Relaxed structures: Pnma P2O5(100) on P43212 ZnP2(001)

3 cells of P2O5(100) on 4 of ZnP2(001), with [001] along [110]; the film is strained by +0.4% and −2.8% in the plane and +1.7% along its normal. The learned potential PET-MAD placed the film on the substrate, for up to three pairs of terminations. DFT then relaxed up to 6 Å on each side of the interface, with the rest of the substrate held and the rest of the film rigid, and the same atoms of each slab alone.

The interface (120 O, 112 P and 32 Zn atoms), relaxed in r2SCAN+rVV10:
264
Lattice="5.0366 5.0366 0 -10.0732 10.0732 0 0 0 51.2" pbc="T T F"
P -1.407 6.048 6.828
P 3.63 6.048 6.828
P -6.443 11.085 6.828
P -1.406 11.085 6.828
Zn -3.005 4.403 7.236
Zn 2.032 4.403 7.236
Zn -8.041 9.44 7.236
Zn -3.005 9.44 7.236
P 0.034 0.035 8.223
P -5.003 5.072 8.223
P 0.034 5.072 8.223
P -2.405 7.429 8.178
P 2.632 7.429 8.178
P -5.003 10.109 8.223
P -7.441 12.465 8.178
P -2.405 12.465 8.178
P 0.971 1.59 9.421
P -4.066 6.626 9.421
P 0.971 6.626 9.421
P -4.066 11.663 9.421
Zn -0.698 3.268 9.568
Zn -5.735 8.305 9.568
Zn -0.698 8.305 9.568
Zn -5.735 13.341 9.568
Zn -3.293 5.718 11.42
Zn 1.743 5.718 11.42
Zn -8.33 10.755 11.42
Zn -3.293 10.755 11.42
P -1.606 4.037 11.574
P 3.431 4.037 11.574
P -6.642 9.074 11.574
P -1.606 9.074 11.574
P -0.042 4.94 12.768
P -2.477 7.459 12.803
P 2.56 7.459 12.803
P -5.078 9.977 12.768
P -0.042 9.977 12.768
P -7.513 12.495 12.803
P -2.477 12.495 12.803
P -5.078 15.014 12.768
P -0.913 1.519 13.997
P -5.949 6.556 13.997
P -0.913 6.556 13.997
P -5.949 11.592 13.997
Zn 0.775 3.2 14.151
Zn -4.262 8.236 14.151
Zn 0.775 8.236 14.151
Zn -4.262 13.273 14.151
Zn -1.837 5.811 16.012
Zn 3.2 5.811 16.012
Zn -6.873 10.848 16.012
Zn -1.837 10.848 16.012
P -3.518 4.124 16.166
P 1.519 4.124 16.166
P -8.554 9.161 16.166
P -3.518 9.161 16.166
P 2.422 2.56 17.36
P -0.096 4.995 17.395
P 4.94 4.995 17.395
P -2.615 7.597 17.36
P 2.422 7.597 17.36
P -5.133 10.032 17.395
P -0.096 10.032 17.395
P -2.615 12.633 17.36
P -0.998 3.432 18.593
P -6.031 8.464 18.597
P -1.003 8.472 18.607
P -6.024 13.49 18.587
Zn 0.683 1.746 18.735
Zn 0.674 6.783 18.728
Zn -4.352 6.774 18.751
Zn -4.341 11.802 18.753
Zn 3.292 4.331 20.582
Zn -1.763 4.364 20.587
Zn -6.764 9.384 20.614
Zn -1.727 9.385 20.648
P 1.599 5.993 20.713
P -8.452 11.065 20.73
P -3.464 6.031 20.791
P -3.429 11.072 20.788
P -2.572 2.6 21.926
P 0.066 5.058 21.93
P -10.008 10.119 21.906
P 2.43 2.631 21.99
P -4.959 5.058 22.034
P -7.63 7.694 22.018
P -2.612 7.667 22.037
P -4.957 10.099 21.995
Zn -0.584 7.052 22.93
Zn -5.632 12.118 22.936
Zn -0.623 1.977 22.997
Zn -5.667 7.042 23.077
P 1.038 3.623 23.32
P 1.127 8.579 23.324
P -4.016 13.753 23.329
P -3.981 8.661 23.397
O -0.911 1.354 25.117
O -7.015 7.674 25.245
O -4.597 5.379 25.385
P -0.34 1.786 26.372
O -2.243 4.87 26.493
P -3.751 5.377 26.549
P -6.823 8.405 26.47
O -7.178 9.953 26.533
O 1.207 1.568 26.564
O -0.416 3.325 26.693
O 2.307 4.415 26.728
O -1.084 8.021 26.885
O -5.328 8.471 26.949
O -4.209 11.076 26.894
O -3.498 6.807 27.148
O -0.994 1.103 27.646
P -1.315 4.226 27.618
P -7.943 10.861 27.583
O -7.614 7.87 27.74
O -4.288 4.563 27.805
P 2.913 5.044 27.876
O -0.298 5.386 27.971
P -4.487 7.673 28.004
P -0.4 8.553 28.038
P -3.663 11.8 28.016
O -6.858 11.954 27.952
O -3.481 8.796 28.39
O -1.97 3.568 28.726
O -8.614 10.213 28.687
O 3.654 4.126 28.913
O 1.978 5.833 28.861
O -4.679 12.609 28.904
O -5.257 6.953 28.992
O 0.351 7.539 28.975
O -1.225 9.328 29.134
P 0.463 6.003 29.217
O -2.913 11.014 29.159
P -6.211 12.677 29.205
P -2.719 9.514 29.535
O 0.948 3.093 29.659
O -2.394 6.515 29.699
O -5.723 9.817 29.685
O 0.118 5.596 30.571
O -6.588 12.301 30.558
O -3.061 9.157 30.903
P 0.638 2.761 31.04
P -2.719 6.12 31.059
P -6.077 9.477 31.054
O 0.823 1.25 31.392
O -0.866 2.893 31.444
O -2.535 4.607 31.392
O -4.224 6.251 31.444
O -5.893 7.965 31.392
O -7.582 9.609 31.444
O 3.103 5.277 31.508
O -0.254 8.635 31.508
O -3.612 11.993 31.508
O 1.368 3.491 32.231
O -1.99 6.849 32.231
O -5.347 10.207 32.231
P -1.748 3.738 32.428
P -5.106 7.095 32.428
P -8.464 10.453 32.428
P 2.443 4.58 32.583
P -0.914 7.938 32.583
P -4.272 11.296 32.583
O 2.206 7.692 32.78
O -1.152 11.05 32.78
O -4.51 14.408 32.78
O -1.096 4.436 33.507
O -4.454 7.794 33.507
O -7.812 11.151 33.507
O 3.324 3.747 33.577
O 1.652 5.453 33.612
O -0.034 7.105 33.577
O -1.705 8.811 33.612
O -3.392 10.463 33.577
O -5.063 12.169 33.612
P 1.469 6.962 33.952
P -1.889 10.32 33.952
P -5.246 13.678 33.952
O -0.67 1.48 34.288
O -4.028 4.838 34.288
O -7.385 8.196 34.288
O 1.803 7.312 35.321
O -1.555 10.67 35.321
O -4.913 14.028 35.321
P -0.336 1.829 35.66
P -3.694 5.187 35.66
P -7.052 8.545 35.66
O 1.166 1.693 36.046
O -0.526 3.337 35.993
O -2.192 5.051 36.046
O -3.884 6.695 35.993
O -5.55 8.409 36.046
O -7.242 10.053 35.993
O 2.229 4.353 36.104
O -1.129 7.711 36.104
O -4.487 11.069 36.104
O -1.065 1.088 36.83
O -4.422 4.446 36.83
O -7.78 7.803 36.83
P -1.311 4.209 37.031
P -4.669 7.566 37.031
P -8.026 10.924 37.031
P 2.888 5.045 37.182
P -0.47 8.402 37.182
P -3.828 11.76 37.182
O -0.227 5.289 37.382
O -3.585 8.647 37.382
O -6.943 12.005 37.382
O -1.972 3.511 38.105
O -5.33 6.869 38.105
O -8.688 10.227 38.105
O 3.67 4.178 38.222
O 2.003 5.89 38.163
O 0.312 7.535 38.222
O -1.355 9.248 38.163
O -3.045 10.893 38.222
O -4.713 12.605 38.163
P 0.5 6.022 38.558
P -2.858 9.38 38.558
P -6.215 12.738 38.558
O 0.967 3.063 38.923
O -2.391 6.421 38.923
O -5.748 9.779 38.923
O 0.173 5.657 39.926
O -3.185 9.015 39.926
O -6.543 12.373 39.926
P 0.571 2.731 40.282
P -2.787 6.089 40.282
P -6.145 9.447 40.282
O -0.949 2.918 40.568
O -4.307 6.276 40.568
O -7.664 9.633 40.568
O 0.697 1.221 40.665
O -2.661 4.579 40.665
O -6.018 7.936 40.665
O 3.071 5.183 40.773
O -0.287 8.541 40.773
O -3.645 11.899 40.773
O 1.243 3.48 41.49
O -2.115 6.838 41.49
O -5.473 10.195 41.49
P -1.844 3.648 41.637
P -5.202 7.006 41.637
P -8.559 10.363 41.637
P 2.424 4.46 41.842
P -0.934 7.817 41.842
P -4.292 11.175 41.842
O 2.133 7.55 41.901
O -1.225 10.908 41.901
O -4.582 14.266 41.901
O 3.302 3.485 42.709
O -0.056 6.842 42.709
O -3.414 10.2 42.709
O -1.204 4.251 42.779
O -4.561 7.609 42.779
O -7.919 10.966 42.779
O 1.804 5.343 43.001
O -1.554 8.701 43.001
O -4.912 12.059 43.001
P 1.455 6.878 43.173
P -1.902 10.236 43.173
P -5.26 13.593 43.173
O 1.734 7.445 44.464
O -1.624 10.803 44.464
O -4.982 14.161 44.464

The strained slab of Pnma P2O5(100) alone (120 O and 48 P atoms), relaxed in r2SCAN+rVV10:
168
Lattice="5.0366 5.0366 0 -10.0732 10.0732 0 0 0 33.6" pbc="T T F"
O -0.614 1.288 7.146
O -3.97 4.648 7.144
O -7.33 8.004 7.143
P -0.328 1.849 8.437
P -3.687 5.208 8.437
P -7.044 8.565 8.435
O -0.676 3.381 8.618
O -4.034 6.742 8.616
O -7.391 10.098 8.615
O 2.313 4.464 8.847
O -1.045 7.823 8.848
O -4.402 11.18 8.845
O 1.182 1.88 8.9
O -2.177 5.237 8.902
O -5.534 8.594 8.9
O -1.012 1.17 9.707
O -4.37 4.529 9.708
O -7.728 7.886 9.705
P -1.301 4.267 9.769
P -4.658 7.625 9.769
P -8.014 10.983 9.768
P 2.962 5.076 9.98
P -0.397 8.436 9.98
P -3.754 11.793 9.979
O -0.122 5.247 10.125
O -3.48 8.605 10.125
O -6.835 11.963 10.124
O -1.947 3.544 10.84
O -5.303 6.902 10.841
O -8.66 10.262 10.84
O 3.78 4.152 10.954
O 2.071 5.817 11.042
O 0.418 7.507 10.953
O -1.285 9.178 11.044
O -2.938 10.866 10.953
O -4.644 12.534 11.041
P 0.55 5.995 11.335
P -2.807 9.353 11.334
P -6.165 12.713 11.332
O 0.967 3.082 11.678
O -2.391 6.437 11.678
O -5.745 9.797 11.678
O 0.158 5.658 12.695
O -3.198 9.018 12.694
O -6.553 12.378 12.694
P 0.638 2.718 13.048
P -2.719 6.076 13.048
P -6.077 9.434 13.048
O 0.822 1.206 13.388
O -0.867 2.849 13.44
O -2.536 4.564 13.388
O -4.225 6.207 13.44
O -5.894 7.922 13.388
O -7.583 9.565 13.44
O 3.103 5.234 13.503
O -0.255 8.591 13.503
O -3.613 11.949 13.503
O 1.367 3.447 14.227
O -1.99 6.805 14.227
O -5.348 10.163 14.227
P -1.749 3.694 14.423
P -5.107 7.052 14.423
P -8.465 10.41 14.423
P 2.443 4.537 14.579
P -0.915 7.895 14.579
P -4.273 11.252 14.579
O 2.205 7.648 14.775
O -1.153 11.006 14.775
O -4.511 14.364 14.775
O -1.097 4.392 15.502
O -4.455 7.75 15.502
O -7.812 11.108 15.502
O 3.323 3.704 15.572
O 1.652 5.41 15.607
O -0.034 7.061 15.572
O -1.706 8.768 15.607
O -3.392 10.419 15.572
O -5.064 12.125 15.607
P 1.469 6.919 15.947
P -1.889 10.276 15.947
P -5.247 13.634 15.947
O -0.67 1.437 16.283
O -4.028 4.794 16.283
O -7.386 8.152 16.283
O 1.802 7.269 17.317
O -1.556 10.627 17.317
O -4.913 13.984 17.317
P -0.337 1.786 17.655
P -3.695 5.143 17.655
P -7.052 8.501 17.655
O 1.165 1.65 18.041
O -0.527 3.294 17.989
O -2.193 5.008 18.041
O -3.885 6.652 17.989
O -5.551 8.365 18.041
O -7.243 10.009 17.989
O 2.228 4.309 18.1
O -1.129 7.667 18.1
O -4.487 11.025 18.1
O 3.971 6.081 18.826
O 0.614 9.439 18.826
O -2.744 12.796 18.826
P -1.311 4.165 19.026
P -4.669 7.523 19.026
P -8.027 10.88 19.026
P 2.887 5.001 19.178
P -0.471 8.359 19.178
P -3.828 11.716 19.178
O -0.228 5.245 19.378
O -3.586 8.603 19.378
O -6.943 11.961 19.378
O -1.973 3.468 20.1
O -5.331 6.825 20.1
O -8.688 10.183 20.1
O 3.669 4.134 20.217
O 2.002 5.846 20.159
O 0.312 7.492 20.217
O -1.356 9.204 20.159
O -3.046 10.85 20.217
O -4.713 12.562 20.159
P 0.5 5.979 20.554
P -2.858 9.336 20.554
P -6.216 12.694 20.554
O 0.966 3.02 20.918
O -2.391 6.378 20.918
O -5.749 9.735 20.918
O 0.172 5.614 21.922
O -3.186 8.972 21.922
O -6.544 12.329 21.922
P 0.57 2.688 22.277
P -2.788 6.046 22.277
P -6.145 9.403 22.277
O -0.95 2.874 22.563
O -4.307 6.232 22.563
O -7.665 9.59 22.563
O 0.696 1.177 22.66
O -2.661 4.535 22.66
O -6.019 7.893 22.66
O 3.07 5.14 22.768
O -0.288 8.498 22.768
O -3.646 11.855 22.768
O 1.242 3.436 23.485
O -2.116 6.794 23.485
O -5.473 10.152 23.485
P -1.845 3.604 23.632
P -5.202 6.962 23.632
P -8.56 10.32 23.632
P 2.423 4.416 23.838
P -0.935 7.774 23.838
P -4.293 11.132 23.838
O 2.132 7.507 23.896
O -1.225 10.864 23.896
O -4.583 14.222 23.896
O 3.301 3.441 24.704
O -0.057 6.799 24.704
O -3.415 10.157 24.704
O -1.204 4.207 24.774
O -4.562 7.565 24.774
O -7.92 10.923 24.774
O 1.803 5.3 24.997
O -1.555 8.658 24.997
O -4.912 12.015 24.997
P 1.455 6.834 25.168
P -1.903 10.192 25.168
P -5.261 13.55 25.168
O 1.733 7.401 26.459
O -1.625 10.759 26.459
O -4.982 14.117 26.459
